Relaxed structures from a DFT study of these cases:
- an O vacancy with added 2 H near the interface of amorphous Al2O3 on amorphous In3GaZn2O8
- an O vacancy near the interface of amorphous Al2O3 on amorphous In3GaZn2O8

They can include metastable forms and reference structures, such as a clean host or a free molecule. Learned potentials proposed many of the starting structures, and made any amorphous part.

A periodic cell (Al52Ga10H2In30O157Zn20, charge +1, net moment 1 μB), relaxed in r2SCAN:
271
Lattice="11 0 0 0 11 0 0 0 26.1985" pbc="T T T"
O 0.331 10.081 0.208
O 7.541 9.492 0.251
In 8.225 3.531 0.407
O 5.528 7.17 0.602
In 2.552 3.743 0.654
Zn 3.6 0.342 0.774
Zn 6.937 0.26 0.801
O 9.244 5.189 0.977
Ga 5.726 5.284 1.033
O 5.975 3.204 1.148
In 3.458 7.463 1.096
In 9.399 9.121 1.087
O 1.311 7.749 1.16
O 3.854 5.22 1.414
In 0.105 6.031 1.419
Zn 0.036 2.41 1.637
O 9.165 2.244 1.706
O 3.276 9.678 1.733
O 3.302 2.033 1.923
Zn 1.339 9.731 1.962
O 1.039 3.965 2.27
O 5.857 0.136 2.419
O 9.462 7.499 2.407
O 0.858 0.78 2.571
O 8.878 10.53 2.582
O 6.554 5.632 2.721
Zn 8.489 5.729 2.687
In 5.339 2.138 2.795
O 3.95 7.265 3.149
Zn 4.132 5.201 3.409
Ga 2.344 1.512 3.466
Zn 8.877 2.744 3.528
Ga 10.332 0.087 3.557
O 0.581 6.501 3.607
In 4.301 9.445 3.558
O 0.27 9.439 3.659
O 7.173 1.973 3.947
O 9.464 4.519 4.001
Ga 10.235 7.741 4.113
O 6.194 8.926 4.14
In 7.283 10.706 4.12
O 4.716 3.538 4.226
O 3.539 0.337 4.288
In 0.659 4.423 4.32
Zn 2.32 7.116 4.265
In 6.465 6.899 4.507
O 10.068 1.543 4.61
O 2.653 5.283 4.8
O 1.79 2.552 4.887
O 8.585 7.146 5.01
O 2.976 8.681 5.223
Zn 1.226 9.492 5.39
O 8.905 10.194 5.54
In 6.343 2.878 5.63
O 6.904 4.984 5.628
O 10.911 8.088 5.918
Zn 4.324 0.451 6.049
O 6.355 0.453 5.977
In 8.991 5.034 6.042
In 3.199 3.84 6.103
O 5.235 6.953 6.203
O 0.121 4.819 6.335
In 9.165 1.077 6.462
Zn 1.253 1.533 6.519
O 4.554 2.318 6.615
O 8.159 2.975 6.785
In 8.931 8.433 6.802
O 1.412 10.614 6.907
Zn 0.431 6.557 7.099
In 3.877 8.151 7.1
Zn 5.926 5.5 7.237
O 10.702 1.754 7.591
O 4.334 10.206 7.637
O 2.152 2.85 7.712
O 9.41 6.468 7.658
O 4.206 4.727 7.933
O 1.833 7.742 7.975
O 7.244 8.766 7.968
In 6.466 10.741 7.978
Ga 1.022 9.465 8.257
O 8.334 0.603 8.377
In 4.041 2.652 8.671
O 10.253 9.243 8.825
In 7.733 2.796 8.864
O 6.818 4.928 8.922
O 5.902 1.671 8.986
In 0.395 3.03 9.014
Zn 8.673 5.614 9.214
O 4.488 7.648 9.16
O 9.47 3.863 9.664
In 6.529 8.072 9.806
In 3.975 10.269 9.754
In 4.775 5.478 9.856
O 1.948 9.689 9.918
Zn 2.363 7.534 9.963
In 9.305 0.094 10.115
O 3.221 1.218 10.071
O 5.97 10.069 10.204
Ga 10.137 8.1 10.333
O 1.792 3.789 10.361
O 8.481 7.222 10.392
O 10.839 1.419 10.474
O 0.52 6.962 10.621
O 4.645 3.463 10.67
Zn 1.466 0.462 10.775
O 7.942 1.702 10.871
Zn 5.959 1.775 10.979
O 3.187 6.234 11.19
Ga 3.005 2.767 11.405
O 5.979 6.477 11.477
O 9.905 9.567 11.521
In 9.327 2.947 11.756
In 1.328 5.34 11.761
Zn 7.931 6.359 12.106
H 5.795 7.94 12.253
O 2.05 1.468 12.384
O 10.913 3.978 12.473
O 8.093 4.529 12.573
O 5.195 1.358 12.694
O 3.067 4.085 12.819
In 4.549 5.597 12.882
O 5.794 8.647 12.94
Zn 5.043 10.457 13.057
Ga 9.946 8.996 13.291
O 9.937 1.52 13.384
O 8.585 7.705 13.397
In 2.501 9.574 13.436
Ga 0.74 1.405 13.633
H 4.468 7.92 13.638
O 0.65 8.36 13.693
O 5.689 4.15 13.997
O 3.792 7.28 13.973
Ga 5.817 2.261 14.148
O 0.994 5.622 14.051
Al 10.938 4.238 14.191
Al 7.602 4.299 14.248
Zn 2.848 3.516 14.51
O 7.594 2.527 14.552
In 7.125 8.608 14.606
O 1.208 10.922 14.554
O 6.275 10.528 14.658
O 0.98 2.891 14.8
O 9.362 9.943 14.812
Al 0.738 7.1 14.926
O 9.432 4.546 15.026
In 9.021 1.108 15.229
O 7.276 5.743 15.354
O 3.005 9.296 15.584
O 5.155 1.682 15.849
O 10.173 7.272 15.794
Al 3.65 7.613 15.927
Al 8.945 6.002 15.989
O 5.625 7.718 15.965
O 4.025 5.792 16.083
O 1.903 6.919 16.192
Al 1.798 10.472 16.197
Al 6.047 0.147 16.269
Al 9.755 8.976 16.295
O 2.965 3.514 16.38
Al 5.748 5.874 16.406
O 8.074 8.498 16.64
O 10.32 2.094 16.688
Al 1.124 2.605 16.685
Al 2.383 5.261 16.733
O 7.729 0.46 16.786
O 2.025 1.103 16.836
O 0.27 9.706 16.926
Al 4.55 2.909 17.009
O 0.602 4.348 17.04
O 5.758 4.182 17.207
Al 9.73 3.607 17.437
O 5.444 9.903 17.373
O 8.866 5.189 17.549
Al 6.518 8.319 17.493
O 8.019 2.913 17.875
O 3.826 7.793 17.893
O 6.605 6.429 17.979
Al 7.245 4.494 18.144
O 2.574 10.248 18.184
Al 7.867 1.251 18.369
Al 4.08 9.436 18.384
O 4.18 2.03 18.455
O 2.495 5.34 18.484
Al 2.505 1.099 18.702
O 1.381 2.583 18.707
Al 0.811 9.637 18.666
Al 2.686 7.001 18.986
Al 1.05 4.414 19.102
O 6.428 0.632 19.184
O 10.189 3.523 19.211
O 1.294 8.025 19.176
O 6.779 8.598 19.243
O 10.124 9.13 19.276
O 9.301 0.898 19.354
O 0.785 0.243 19.532
Al 10.85 1.866 19.544
O 10.983 5.797 19.455
Al 7.171 6.867 19.706
O 7.477 4.78 19.892
Al 10.625 7.481 19.93
Al 5.035 1.577 19.993
Al 9.389 5.089 19.992
O 8.878 6.864 20.061
O 4.496 9.4 20.161
Al 6.336 10.034 20.32
Al 9.435 10.376 20.274
O 3.307 0.904 20.397
O 3.396 6.818 20.577
O 1.798 4.328 20.891
O 5.891 6.433 20.873
O 5.88 2.874 20.966
O 7.932 10.256 21.085
O 0.426 1.935 21.255
Al 6.097 4.677 21.332
Al 4.79 7.798 21.332
O 5.521 0.408 21.402
Al 0.93 0.221 21.473
O 2.036 9.846 21.536
Al 3.75 10.51 21.504
O 0.11 7.464 21.641
O 9.809 4.668 21.651
Al 2.901 5.519 21.65
O 10.381 10.445 21.736
O 6.137 8.825 21.971
Al 1.333 3.126 22.103
O 4.323 4.601 22.202
Al 6.477 1.714 22.314
Al 1.663 8.187 22.402
Al 0.071 5.79 22.551
O 3.584 8.323 22.598
O 8.139 2.317 22.689
Al 7.519 9.607 22.677
O 7.147 4.885 22.83
O 1.849 6.329 22.81
O 2.732 2.444 23.002
Al 8.78 4.12 22.989
O 0.604 4.074 23.346
O 3.938 10.942 23.306
O 0.989 0.456 23.422
Al 10.412 10.025 23.436
Al 4.107 3.432 23.52
O 8.943 8.924 23.477
O 6.986 0.111 23.569
O 5.552 2.42 23.687
O 9.772 5.907 23.787
Al 2.617 0.897 23.893
O 0.71 8.841 23.865
O 4.957 6.458 24.044
Al 6.504 5.787 24.235
Al 4.098 7.925 24.222
Al 8.523 1.537 24.267
Al 9.197 7.402 24.433
Al 5.372 10.818 24.356
O 9.804 0.345 24.57
O 9.309 3.37 24.603
O 7.501 7.139 24.846
O 5.341 9.114 24.823
Al 0.036 3.869 24.984
O 3.971 3.402 25.3
O 2.768 8.053 25.346
Al 0.498 0.622 25.376
O 2.316 0.641 25.567
O 7.427 1.801 25.649
Al 5.652 2.6 25.591
O 6.549 4.618 25.565
Al 0.977 8.427 25.629
O 5.154 0.782 25.829
O 10.225 7.789 25.801
Al 6.507 8.236 25.839
O 0.422 2.346 25.87
O 1.006 4.969 25.969

A periodic cell (Al52Ga10H2In30O157Zn20, charge +2), relaxed in r2SCAN:
271
Lattice="11 0 0 0 11 0 0 0 26.1985" pbc="T T T"
O 0.331 10.073 0.218
O 7.538 9.477 0.254
In 8.247 3.517 0.382
In 2.561 3.763 0.621
O 5.552 7.161 0.61
Zn 6.903 0.234 0.783
Zn 3.589 0.353 0.768
O 9.249 5.176 0.995
Ga 5.739 5.275 1.025
O 5.984 3.208 1.139
In 3.486 7.462 1.092
In 9.399 9.119 1.069
O 1.336 7.743 1.17
O 3.863 5.224 1.414
In 0.099 6.05 1.405
Zn 0.059 2.484 1.598
O 9.2 2.245 1.701
O 3.282 9.68 1.725
O 3.304 2.06 1.908
Zn 1.35 9.714 1.953
O 1.061 4.012 2.28
O 5.837 0.132 2.426
O 9.445 7.511 2.418
O 0.875 0.834 2.519
O 8.868 10.525 2.577
O 6.545 5.63 2.734
Zn 8.476 5.737 2.681
In 5.339 2.148 2.772
O 3.975 7.272 3.163
Ga 10.358 0.151 3.436
Zn 4.117 5.189 3.402
Ga 2.332 1.575 3.451
Zn 8.886 2.77 3.507
In 4.306 9.483 3.539
O 0.569 6.547 3.632
O 0.254 9.486 3.643
O 7.181 2.008 3.9
O 9.46 4.536 4.006
Ga 10.199 7.776 4.122
In 7.286 10.729 4.092
O 4.687 3.522 4.219
Zn 2.321 7.144 4.236
O 6.175 8.955 4.18
O 3.475 0.352 4.267
In 0.656 4.472 4.32
In 6.433 6.917 4.493
O 10.055 1.517 4.585
O 2.665 5.32 4.83
O 1.772 2.592 4.895
O 8.546 7.166 5.029
O 2.958 8.715 5.205
Zn 1.203 9.528 5.372
In 6.325 2.885 5.593
O 6.869 4.99 5.613
O 8.737 10.206 5.669
O 6.279 0.539 5.864
O 10.84 8.163 5.917
Zn 4.257 0.515 6.002
In 8.96 5.047 6.033
In 3.169 3.871 6.142
O 0.095 4.87 6.325
O 5.31 7.022 6.278
In 9.202 1.103 6.446
Zn 1.23 1.592 6.533
O 4.529 2.357 6.628
O 8.133 2.97 6.76
In 8.855 8.435 6.852
O 1.356 10.666 6.889
Zn 0.388 6.612 7.043
In 3.879 8.211 7.056
Zn 5.92 5.485 7.234
O 10.677 1.877 7.582
O 4.393 10.263 7.555
O 9.349 6.48 7.665
O 2.134 2.881 7.757
In 6.507 10.791 7.791
O 1.793 7.794 7.877
O 4.198 4.739 7.95
O 7.233 8.863 8.165
Ga 0.976 9.515 8.239
O 8.358 0.61 8.354
In 4.012 2.537 8.685
O 10.208 9.248 8.806
In 7.76 2.759 8.856
O 6.818 4.836 8.89
O 5.935 1.597 8.952
In 0.394 3.051 9.091
Zn 8.647 5.587 9.223
O 4.418 7.981 9.165
O 9.448 3.848 9.696
In 4.006 10.114 9.675
Zn 2.23 7.578 9.823
In 4.801 5.306 9.857
O 1.897 9.671 9.886
O 3.326 1.032 9.961
In 6.462 8.115 9.965
In 9.358 0.104 10.082
Ga 10.053 8.1 10.313
O 10.918 1.38 10.435
O 1.812 3.843 10.417
O 8.422 7.192 10.396
O 0.433 6.963 10.573
Zn 1.61 0.56 10.714
O 4.621 3.343 10.655
O 5.859 10.002 10.715
O 7.961 1.646 10.855
Zn 5.935 1.661 10.938
O 3.108 6.312 10.938
O 5.948 6.405 11.268
O 9.809 9.558 11.493
Ga 3.034 3.021 11.605
In 1.253 5.41 11.774
In 9.258 2.893 11.852
Zn 7.888 6.296 12.107
H 3.398 9.916 12.24
O 2.183 1.566 12.344
O 10.86 3.968 12.428
O 7.966 4.479 12.59
In 4.333 6.389 12.633
O 5.3 1.229 12.683
Zn 5.602 10.326 12.702
O 3.168 4.482 12.836
O 5.593 8.341 13.127
O 10.053 1.422 13.33
O 8.517 7.721 13.319
Ga 9.88 9.018 13.271
Ga 0.878 1.487 13.615
In 2.426 9.438 13.616
O 0.574 8.39 13.702
H 4.829 8.339 13.751
O 0.845 5.703 13.935
O 3.358 7.497 14.026
Ga 5.896 2.042 14.191
O 5.653 3.904 14.203
Al 10.949 4.226 14.157
Al 7.535 4.201 14.283
O 7.693 2.404 14.465
O 1.317 10.973 14.549
Zn 3.76 4.205 14.607
O 6.392 10.45 14.603
O 1.012 2.946 14.741
In 7.13 8.478 14.664
O 9.379 9.911 14.825
Al 0.707 7.098 14.922
O 9.419 4.496 14.995
In 9.133 1.062 15.215
O 7.257 5.709 15.336
O 3.013 9.346 15.678
O 10.135 7.251 15.783
O 5.236 1.552 15.907
Al 3.571 7.607 15.923
O 4.008 5.759 15.95
Al 8.947 5.934 15.967
O 5.583 7.662 15.971
O 1.851 6.861 16.214
Al 6.139 0.037 16.252
O 3.028 3.506 16.32
Al 9.743 8.956 16.32
Al 1.804 10.521 16.253
Al 5.741 5.84 16.414
Al 1.195 2.631 16.532
O 10.378 2.074 16.657
Al 2.322 5.193 16.741
O 8.055 8.463 16.651
O 7.809 0.381 16.78
O 2.043 1.136 16.871
O 0.27 9.707 16.922
Al 4.559 2.82 17.002
O 0.636 4.322 17.02
O 5.735 4.152 17.211
Al 9.752 3.556 17.427
O 5.469 9.836 17.362
O 8.867 5.136 17.528
Al 6.505 8.262 17.515
O 8.023 2.86 17.838
O 3.804 7.758 17.868
O 6.598 6.392 17.973
Al 7.248 4.435 18.134
O 2.573 10.247 18.192
Al 7.884 1.2 18.353
Al 4.075 9.412 18.361
O 4.184 1.999 18.474
O 2.522 5.308 18.478
Al 2.506 1.113 18.729
Al 0.814 9.62 18.672
O 1.404 2.582 18.78
Al 2.683 6.969 18.987
Al 1.089 4.376 19.133
O 6.439 0.59 19.172
O 10.18 3.493 19.201
O 1.299 8.003 19.169
O 6.786 8.547 19.255
O 10.127 9.101 19.267
O 9.313 0.876 19.354
O 0.785 0.22 19.544
Al 10.864 1.851 19.549
O 0.009 5.759 19.453
Al 7.184 6.816 19.707
O 7.482 4.745 19.878
Al 10.636 7.448 19.922
Al 5.044 1.537 19.994
Al 9.407 5.05 19.983
O 8.895 6.822 20.041
O 4.503 9.371 20.143
Al 6.348 9.999 20.314
Al 9.447 10.353 20.271
O 3.312 0.878 20.419
O 3.408 6.794 20.572
O 1.816 4.318 20.91
O 5.902 6.399 20.875
O 5.886 2.841 20.965
O 7.943 10.225 21.081
O 0.42 1.913 21.274
Al 6.101 4.644 21.327
Al 4.805 7.774 21.319
O 5.536 0.372 21.402
Al 0.934 0.199 21.468
O 2.036 9.82 21.541
Al 3.754 10.471 21.505
O 0.12 7.435 21.634
O 9.811 4.647 21.655
Al 2.919 5.506 21.663
O 10.387 10.417 21.737
O 6.147 8.799 21.971
Al 1.348 3.1 22.102
O 4.338 4.58 22.209
Al 6.481 1.686 22.301
Al 1.668 8.165 22.4
Al 0.089 5.767 22.549
O 3.6 8.31 22.585
O 8.145 2.277 22.682
Al 7.535 9.577 22.672
O 7.157 4.851 22.823
O 1.868 6.321 22.818
O 2.739 2.413 23.006
Al 8.776 4.058 22.966
O 0.628 4.062 23.338
O 3.944 10.916 23.309
O 0.984 0.423 23.433
Al 10.428 10.012 23.439
Al 4.117 3.399 23.511
O 8.959 8.906 23.487
O 7.009 0.088 23.579
O 5.561 2.385 23.685
O 9.828 5.891 23.815
Al 2.616 0.864 23.889
O 0.715 8.813 23.87
O 4.979 6.452 24.054
Al 6.524 5.769 24.222
Al 4.11 7.915 24.211
Al 8.5 1.478 24.258
Al 9.227 7.383 24.435
Al 5.38 10.805 24.351
O 9.805 0.322 24.583
O 9.308 3.355 24.593
O 7.526 7.117 24.842
O 5.354 9.102 24.821
Al 0.029 3.888 24.96
O 3.989 3.398 25.293
O 2.786 8.045 25.349
Al 0.495 0.624 25.376
O 2.312 0.632 25.567
Al 5.664 2.593 25.583
O 6.568 4.607 25.559
Al 0.995 8.414 25.628
O 7.43 1.783 25.656
O 5.158 0.769 25.832
O 0.435 2.36 25.849
O 10.243 7.765 25.825
Al 6.521 8.214 25.821
O 1.003 4.973 25.967

A periodic cell (Al52Ga10H2In30O157Zn20, charge +2), relaxed in r2SCAN:
271
Lattice="11 0 0 0 11 0 0 0 26.1985" pbc="T T T"
O 7.527 9.488 0.242
O 0.317 10.085 0.199
In 8.22 3.521 0.39
O 5.524 7.162 0.61
In 2.542 3.734 0.656
Zn 6.932 0.262 0.785
Zn 3.589 0.352 0.762
O 9.238 5.168 0.979
Ga 5.709 5.269 1.033
In 9.397 9.143 1.045
In 3.452 7.453 1.079
O 1.313 7.761 1.15
O 5.965 3.196 1.156
O 3.841 5.211 1.434
In 0.078 6.062 1.368
Zn 0.029 2.385 1.628
O 9.156 2.227 1.69
O 3.269 9.682 1.708
O 3.294 2.031 1.928
Zn 1.334 9.745 1.942
O 1.052 3.908 2.281
O 9.445 7.5 2.347
O 5.862 0.126 2.415
O 0.86 0.769 2.593
O 8.861 10.539 2.551
O 6.548 5.622 2.716
Zn 8.482 5.721 2.677
In 5.315 2.131 2.8
O 3.952 7.27 3.138
Zn 4.089 5.187 3.432
Ga 10.307 0.077 3.548
Ga 2.334 1.531 3.479
Zn 8.854 2.744 3.494
In 4.291 9.466 3.513
O 0.568 6.482 3.556
O 0.241 9.427 3.614
O 7.151 1.99 3.946
O 9.447 4.505 3.994
Ga 10.222 7.731 4.035
In 7.276 10.717 4.084
O 3.608 0.39 4.247
Zn 2.303 7.106 4.215
O 6.146 8.963 4.231
O 4.69 3.53 4.254
In 0.646 4.414 4.295
In 6.421 6.906 4.443
O 10.069 1.559 4.588
O 2.616 5.273 4.832
O 1.777 2.541 4.931
O 8.552 7.125 4.923
O 2.875 8.741 5.128
Zn 1.135 9.522 5.377
O 8.95 10.199 5.442
In 6.326 2.893 5.64
O 6.894 4.996 5.634
O 10.862 8.068 5.845
Zn 4.411 0.455 5.985
O 6.473 0.507 6.01
In 8.976 5.013 6.022
O 4.999 6.83 5.982
In 3.173 3.81 6.14
O 0.11 4.813 6.305
In 9.153 1.062 6.402
Zn 1.13 1.61 6.568
O 4.545 2.287 6.631
In 8.91 8.403 6.673
O 8.112 2.974 6.809
In 3.824 8.162 6.932
O 1.176 10.673 6.891
Zn 0.392 6.553 7.024
Zn 5.813 5.553 7.14
O 4.386 10.17 7.479
O 10.546 2.021 7.581
O 9.388 6.452 7.626
O 7.181 8.692 7.711
O 2.154 2.777 7.815
O 1.751 7.786 7.839
O 4.228 4.633 7.948
In 6.522 10.678 7.964
Ga 0.968 9.504 8.258
O 8.464 0.425 8.357
In 4.082 2.499 8.695
In 8.029 2.5 8.854
O 6.653 5.705 8.874
O 10.232 9.22 8.869
O 6.078 1.691 8.97
O 4.373 7.755 9.003
In 0.431 3.054 9.122
Zn 8.655 5.575 9.178
In 6.565 7.796 9.491
In 4.066 9.919 9.588
O 9.394 3.854 9.733
Zn 2.177 7.517 9.761
In 4.674 5.422 9.855
O 1.964 9.638 9.873
O 3.596 0.898 10
In 9.485 0.036 10.141
O 6.09 9.817 10.082
O 0.082 1.301 10.351
O 1.81 3.918 10.439
O 8.469 7.164 10.407
Ga 10.074 8.065 10.351
O 4.612 3.402 10.635
O 0.436 6.914 10.573
Zn 1.812 0.589 10.666
Zn 5.936 1.64 10.922
O 8.063 1.556 10.884
O 3.08 6.41 11.007
O 5.912 6.418 11.371
O 9.87 9.514 11.546
Ga 3.059 3.134 11.636
In 1.251 5.447 11.848
In 9.195 2.917 11.941
Zn 7.823 6.323 12.094
H 6.187 8.564 12.064
O 2.241 1.632 12.327
H 3.5 10.12 12.428
O 10.838 3.979 12.456
O 7.95 4.508 12.624
O 5.353 1.294 12.7
In 4.35 6.571 12.675
O 3.16 4.564 12.86
O 5.669 8.594 12.879
Zn 5.139 10.466 13.108
O 10.07 1.425 13.321
Ga 9.841 9.008 13.315
O 8.458 7.732 13.363
Ga 0.901 1.524 13.575
O 0.546 8.403 13.744
In 2.393 9.426 13.671
O 0.809 5.723 13.985
O 3.293 7.534 14.051
Ga 5.92 2.086 14.245
Al 10.925 4.242 14.191
O 5.66 3.926 14.261
Al 7.528 4.243 14.318
O 1.326 0.016 14.541
O 7.724 2.432 14.457
Zn 3.767 4.27 14.612
In 7.042 8.542 14.647
O 0.999 2.956 14.739
O 6.25 10.48 14.722
O 9.338 9.948 14.837
O 9.396 4.527 15.037
Al 0.683 7.12 14.971
In 9.159 1.091 15.228
O 7.235 5.744 15.36
O 2.998 9.389 15.718
O 10.111 7.296 15.818
Al 3.564 7.651 15.927
O 5.236 1.612 15.952
O 3.992 5.801 15.958
Al 8.916 5.989 15.991
O 5.556 7.703 15.954
O 1.838 6.903 16.248
O 3.01 3.549 16.321
Al 9.701 9.001 16.34
Al 1.784 10.565 16.266
Al 6.113 0.098 16.364
Al 5.721 5.878 16.429
Al 1.19 2.666 16.533
O 8.012 8.505 16.641
O 10.373 2.109 16.668
Al 2.301 5.228 16.747
O 7.812 0.42 16.795
O 2.038 1.175 16.878
O 0.24 9.759 16.923
Al 4.533 2.878 17.026
O 0.613 4.359 16.996
O 5.712 4.201 17.24
Al 9.749 3.61 17.416
O 5.439 9.859 17.412
Al 6.48 8.296 17.528
O 8.852 5.187 17.55
O 8.016 2.907 17.824
O 3.793 7.779 17.88
O 6.576 6.44 17.977
Al 7.236 4.473 18.144
O 2.546 10.282 18.204
Al 7.883 1.254 18.363
Al 4.035 9.432 18.384
O 4.16 2.045 18.489
O 2.501 5.329 18.485
Al 2.487 1.149 18.742
Al 0.791 9.659 18.676
O 1.388 2.621 18.781
Al 2.657 6.993 18.99
O 6.421 0.639 19.152
O 10.169 3.531 19.194
Al 1.074 4.406 19.158
O 1.28 8.04 19.168
O 6.777 8.58 19.266
O 10.104 9.137 19.263
O 9.298 0.92 19.368
O 0.765 0.258 19.548
O 10.996 5.796 19.451
Al 10.849 1.889 19.555
Al 7.168 6.85 19.719
O 7.467 4.782 19.884
Al 10.618 7.483 19.925
Al 5.029 1.577 20.002
Al 9.393 5.085 19.98
O 8.88 6.856 20.048
O 4.48 9.397 20.152
Al 6.329 10.031 20.314
Al 9.43 10.389 20.273
O 3.295 0.911 20.425
O 3.382 6.82 20.576
O 1.793 4.348 20.925
O 5.88 6.427 20.878
O 5.875 2.873 20.971
O 7.924 10.26 21.078
O 0.404 1.946 21.277
Al 6.084 4.673 21.339
Al 4.783 7.802 21.32
O 5.524 0.405 21.389
Al 0.918 0.231 21.481
O 2.022 9.849 21.538
Al 3.738 10.503 21.506
O 9.809 4.666 21.642
O 0.105 7.463 21.634
Al 2.901 5.535 21.676
O 10.372 10.443 21.737
O 6.126 8.827 21.967
Al 1.328 3.127 22.119
O 4.32 4.605 22.214
Al 6.471 1.714 22.313
Al 1.653 8.193 22.399
Al 0.07 5.789 22.548
O 3.58 8.328 22.588
O 8.133 2.317 22.684
Al 7.51 9.607 22.668
O 7.142 4.883 22.83
O 1.843 6.345 22.827
O 2.726 2.446 23.012
Al 8.778 4.12 22.983
O 3.938 10.941 23.304
O 0.983 0.462 23.426
O 0.601 4.083 23.356
Al 10.393 10.017 23.432
Al 4.102 3.431 23.527
O 8.928 8.916 23.475
O 6.982 0.111 23.567
O 5.544 2.416 23.689
O 9.763 5.899 23.78
Al 2.615 0.895 23.89
O 0.701 8.848 23.86
O 4.951 6.457 24.057
Al 6.496 5.778 24.236
Al 4.093 7.927 24.211
Al 8.51 1.529 24.256
Al 9.188 7.393 24.424
Al 5.369 10.815 24.355
O 9.791 0.338 24.565
O 9.302 3.367 24.601
O 5.336 9.111 24.821
O 7.497 7.125 24.853
Al 0.026 3.866 24.985
O 3.965 3.401 25.308
O 2.764 8.054 25.336
Al 0.49 0.624 25.354
O 2.307 0.638 25.563
O 7.418 1.796 25.645
Al 5.644 2.599 25.591
O 6.535 4.607 25.567
Al 0.979 8.431 25.615
O 5.149 0.779 25.83
O 10.23 7.774 25.79
Al 6.497 8.225 25.834
O 0.416 2.342 25.866
O 0.997 4.963 25.979
